Relaxed surfaces of Sc3Ag2Zn2 (I4mm)

Miller indices refer to the conventional cell with roughly a = 3.4 Å, c = 22.2 Å. A slab's termination, or an adsorbate's site, needn't be the most stable one. Unless it was free, the lattice is the bulk crystal's, which may come from another functional.

A (001) slab (2 Ag, 3 Sc and 2 Zn atoms), relaxed in r2SCAN with the first 3 atoms held:
7
Lattice="3.3992 0 0 0 3.3992 0 0 0 24.4844" pbc="T T F"
Zn 0 0 10.866
Sc 1.7 1.7 12.398
Ag 0 0 14.064
Ag 0 0 7.582
Sc 1.7 1.7 9.207
Zn 1.7 1.7 15.498
Sc 0 0 16.962

A (001) slab (2 Ag, 3 Sc and 2 Zn atoms), relaxed in r2SCAN with the first 3 atoms held:
7
Lattice="3.3992 0 0 0 3.3992 0 0 0 24.7696" pbc="T T F"
Ag 0 0 10.706
Sc 1.7 1.7 12.454
Zn 0 0 14.122
Zn 0 0 7.403
Sc 1.7 1.7 8.914
Sc 1.7 1.7 15.756
Ag 0 0 17.41

A (110) slab (10 Ag, 15 Sc and 10 Zn atoms), relaxed in r2SCAN:
35
Lattice="4.8072 0 0 -2.4036 11.2441 0 0 0 24.5144" pbc="T T F"
Sc 0 3.278 7.381
Zn 0 6.187 7.422
Sc 2.404 7.767 7.437
Sc 0 0.016 7.467
Zn 2.404 1.699 7.511
Ag 2.404 4.857 7.517
Ag 0 9.483 7.635
Zn 0 1.663 9.816
Sc 0 7.804 9.83
Ag 2.404 9.509 9.776
Sc 2.404 0.003 9.862
Sc 2.404 3.205 9.856
Ag 0 4.827 9.881
Zn 2.404 6.252 9.866
Sc 0 0.014 12.257
Zn 2.404 1.683 12.257
Sc 0 3.178 12.257
Ag 2.404 4.876 12.257
Zn 0 6.238 12.257
Sc 2.404 7.867 12.257
Ag 0 9.469 12.257
Ag 0 4.827 14.634
Zn 2.404 6.252 14.649
Sc 2.404 0.003 14.652
Zn 0 1.663 14.698
Sc 2.404 3.205 14.658
Sc 0 7.804 14.685
Ag 2.404 9.509 14.738
Ag 0 9.483 16.879
Sc 0 0.016 17.047
Zn 2.404 1.699 17.004
Ag 2.404 4.857 16.997
Sc 0 3.278 17.134
Zn 0 6.187 17.093
Sc 2.404 7.767 17.077

A (107) slab (10 Ag, 15 Sc and 10 Zn atoms), relaxed in r2SCAN with the first 7 atoms held:
35
Lattice="3.3992 0 0 -1.6996 16.3698 0 0 0 24.426" pbc="T T F"
Zn 1.7 5.831 12.127
Sc 0 8.163 12.12
Ag 1.7 10.538 12.158
Sc 1.7 1.272 12.252
Ag 0 3.652 12.295
Sc 0 12.974 12.261
Zn 1.7 15.355 12.306
Zn 1.7 10.636 7.423
Sc 0 12.992 7.411
Sc 1.7 6.086 7.51
Sc 1.7 1.495 7.589
Ag 0 8.508 7.648
Zn 0 3.822 7.729
Ag 1.7 15.432 7.68
Zn 1.7 8.255 9.747
Sc 0 10.616 9.751
Ag 1.7 13.016 9.815
Zn 0 1.382 9.899
Ag 0 6.076 9.924
Sc 0 15.41 9.937
Sc 1.7 3.689 9.957
Zn 1.7 3.405 14.493
Sc 0 5.745 14.465
Sc 0 10.552 14.547
Ag 0 1.243 14.604
Ag 1.7 8.153 14.572
Zn 1.7 12.891 14.629
Sc 0 15.224 14.627
Ag 1.7 5.732 16.704
Sc 0 3.241 16.829
Zn 1.7 10.48 16.83
Zn 1.7 0.997 16.88
Sc 0 12.774 16.935
Ag 1.7 15.27 16.902
Sc 0 8.18 16.959

A (112) slab (10 Ag, 15 Sc and 10 Zn atoms), relaxed in r2SCAN with the first 13 atoms held:
35
Lattice="4.8072 0 0 0 11.4981 0 0 0 26.3055" pbc="T T F"
Ag 2.404 3.75 11.183
Zn 0 5.094 11.47
Sc 2.404 6.655 11.804
Ag 0 8.278 12.151
Sc 2.404 9.988 12.516
Zn 0 0.121 12.865
Sc 2.404 1.619 13.185
Ag 0 3.248 13.534
Zn 2.404 4.592 13.821
Sc 0 6.153 14.155
Ag 2.404 7.776 14.501
Sc 0 9.485 14.867
Zn 2.404 11.117 15.216
Ag 0 9.461 7.755
Sc 2.404 11.058 7.953
Zn 0 1.142 8.233
Sc 2.404 2.737 8.432
Ag 0 4.225 8.885
Zn 2.404 5.587 9.085
Sc 0 7.07 9.389
Ag 2.404 8.622 9.578
Sc 0 10.482 10.23
Zn 2.404 0.672 10.524
Sc 0 2.133 10.836
Sc 0 1.107 15.539
Ag 2.404 2.704 15.849
Zn 0 4.072 16.113
Sc 2.404 5.63 16.531
Ag 0 7.309 16.781
Sc 2.404 8.959 17.226
Zn 0 10.66 17.523
Sc 2.404 0.657 17.947
Ag 0 2.239 18.152
Zn 2.404 3.573 18.501
Sc 0 5.078 18.679
